Relaxed structures from a DFT study of CH2CCH adsorbed on Co(0001)

They can include metastable forms and reference structures, such as a clean host or a free molecule. Learned potentials proposed many of the starting structures, and made any amorphous part.

A slab (C3Co64H3, net moment 102.8 μB), relaxed in rev-vdW-DF2 with the first 32 atoms held:
70
Lattice="9.913 0 0 -4.9565 8.5849 0 0 0 22.5" pbc="T T F"
Co 0 1.431 6
Co 2.478 1.431 6
Co 4.957 1.431 6
Co 7.435 1.431 6
Co -1.239 3.577 6
Co 1.239 3.577 6
Co 3.717 3.577 6
Co 6.196 3.577 6
Co -2.478 5.723 6
Co 0 5.723 6
Co 2.478 5.723 6
Co 4.957 5.723 6
Co -3.717 7.87 6
Co -1.239 7.87 6
Co 1.239 7.87 6
Co 3.717 7.87 6
Co 1.239 0.715 8.001
Co 3.717 0.715 8.001
Co 6.196 0.715 8.001
Co 8.674 0.715 8.001
Co 0 2.862 8.001
Co 2.478 2.862 8.001
Co 4.957 2.862 8.001
Co 7.435 2.862 8.001
Co -1.239 5.008 8.001
Co 1.239 5.008 8.001
Co 3.717 5.008 8.001
Co 6.196 5.008 8.001
Co -2.478 7.154 8.001
Co 0 7.154 8.001
Co 2.478 7.154 8.001
Co 4.957 7.154 8.001
Co 0.006 1.427 10.031
Co 2.487 1.423 10.034
Co 4.962 1.43 10.034
Co 7.442 1.428 10.033
Co -1.233 3.572 10.033
Co 1.246 3.574 10.026
Co 3.721 3.589 10.043
Co 6.201 3.574 10.037
Co -2.475 5.719 10.034
Co 2.485 5.719 10.049
Co 4.948 5.714 10.043
Co -3.706 7.866 10.034
Co -1.229 7.864 10.037
Co 3.724 7.865 10.026
Co 0.009 5.723 10.057
Co 1.244 7.862 10.057
Co 1.245 0.712 11.976
Co 3.732 0.702 11.974
Co 6.197 0.743 11.98
Co 8.679 0.722 11.969
Co 2.483 2.829 11.953
Co -0.003 2.854 11.969
Co 4.956 2.86 11.973
Co 7.437 2.86 11.975
Co 1.187 4.941 12.033
Co -1.262 4.993 11.98
Co 6.197 5.009 11.973
Co -2.459 7.148 11.974
Co 0.025 7.139 12.042
Co 2.51 7.233 12.033
Co 4.987 7.167 11.953
Co 3.735 4.998 12.066
C 2.463 5.734 13.409
C 1.256 6.43 13.438
C 3.541 5.114 14.096
H 0.793 6.698 14.399
H 3.373 4.149 14.583
H 4.291 5.747 14.582

A slab (C3Co64H3, net moment 103 μB), relaxed in rev-vdW-DF2 with the first 32 atoms held:
70
Lattice="9.913 0 0 -4.9565 8.5849 0 0 0 22.5" pbc="T T F"
Co 0 1.431 6
Co 2.478 1.431 6
Co 4.957 1.431 6
Co 7.435 1.431 6
Co -1.239 3.577 6
Co 1.239 3.577 6
Co 3.717 3.577 6
Co 6.196 3.577 6
Co -2.478 5.723 6
Co 0 5.723 6
Co 2.478 5.723 6
Co 4.957 5.723 6
Co -3.717 7.87 6
Co -1.239 7.87 6
Co 1.239 7.87 6
Co 3.717 7.87 6
Co 1.239 0.715 8.001
Co 3.717 0.715 8.001
Co 6.196 0.715 8.001
Co 8.674 0.715 8.001
Co 0 2.862 8.001
Co 2.478 2.862 8.001
Co 4.957 2.862 8.001
Co 7.435 2.862 8.001
Co -1.239 5.008 8.001
Co 1.239 5.008 8.001
Co 3.717 5.008 8.001
Co 6.196 5.008 8.001
Co -2.478 7.154 8.001
Co 0 7.154 8.001
Co 2.478 7.154 8.001
Co 4.957 7.154 8.001
Co 0.004 1.417 10.034
Co 2.478 1.43 10.034
Co 4.961 1.423 10.031
Co 7.443 1.429 10.027
Co -1.226 3.576 10.03
Co 1.241 3.571 10.027
Co 3.724 3.567 10.031
Co 6.207 3.571 10.027
Co -2.465 5.725 10.049
Co 0.015 5.729 10.042
Co 4.962 5.716 10.028
Co -1.25 7.867 10.043
Co 1.252 7.863 10.044
Co 3.721 7.859 10.033
Co 2.475 5.707 10.067
Co -3.708 7.857 10.052
Co 1.238 0.711 11.976
Co 8.669 0.696 11.967
Co 3.703 0.764 11.973
Co 6.213 0.754 11.968
Co 0.007 2.824 11.97
Co 2.483 2.874 11.97
Co 4.968 2.863 11.967
Co 7.45 2.867 11.964
Co -1.206 4.959 11.986
Co 3.741 4.989 11.975
Co 6.202 4.996 11.953
Co 2.481 7.133 12.034
Co 4.957 7.14 11.969
Co -2.477 7.154 12.049
Co -0.026 7.299 12.029
Co 1.252 4.94 12.091
C -0.021 5.954 13.398
C 1.332 6.349 13.44
C -1.13 6.761 13.858
H -2.114 6.291 14.047
H 1.837 6.629 14.378
H -0.91 7.569 14.567
